Relaxed point defects in Li2MgGeSe4 (Pmn21)

Each is one defect in a periodic cell, named by the atoms that it adds and removes. Nearby atoms may have rearranged, and its site needn't be the most stable one. Unless it was free, the lattice is the bulk crystal's, which may come from another functional.

One interstitial Ge atom (Ge7Li12Mg6Se24, charge +2), loosely relaxed in r2SCAN+rVV10:
49
Lattice="0 7.1645 -6.6371 8.0378 0 -6.6371 -8.0378 -7.1645 -6.6371" pbc="T T T"
Se -0.026 -2.291 -17.524
Se 2.059 1.234 -17.28
Li -2.037 -1.21 -16.555
Se 0.058 -4.556 -14.051
Se 4.009 2.228 -14.13
Se -1.893 -1.185 -14.036
Se 1.957 -1.228 -14.01
Se -0.172 2.68 -14.033
Li 1.749 1.317 -13.439
Mg -3.999 -2.538 -13.27
Ge -0.03 -2.362 -13.231
Li -1.98 1.175 -13.187
Mg 4.016 4.677 -13.199
Ge 4.041 -0.04 -12.294
Se -0.04 -2.211 -10.885
Se -2.081 -5.996 -10.77
Se 2.143 1.215 -10.756
Se 5.903 1.213 -10.792
Se -4.065 -2.669 -10.681
Se 4.009 -2.529 -10.726
Se -2.144 1.198 -10.672
Se 3.992 4.618 -10.643
Ge -4.006 -4.905 -9.969
Mg -0.08 -4.582 -9.98
Li -2.147 -1.254 -9.964
Li -5.996 -1.243 -9.961
Mg -0.068 2.59 -10.009
Li 1.994 -1.249 -9.897
Ge -4.054 2.332 -9.914
Ge 4.03 2.432 -9.875
Li 2.033 5.946 -9.822
Se -4.035 -5.134 -7.613
Se 4.105 2.223 -7.563
Se 0.202 2.633 -7.464
Se 6.135 -1.25 -7.384
Se -1.983 -1.18 -7.371
Se 1.899 -1.208 -7.406
Se 1.935 6.012 -7.326
Mg -4.029 -2.801 -6.758
Li -1.742 1.373 -6.804
Ge -0.003 -2.308 -6.568
Li 2.056 1.191 -6.622
Li 6.177 1.179 -6.648
Ge 0.047 4.819 -6.602
Li -6.108 -5.945 -6.531
Se -0.003 -2.203 -4.231
Se 2.137 1.104 -4.134
Mg 0.159 2.53 -3.351
Li -2.033 -1.229 -3.221
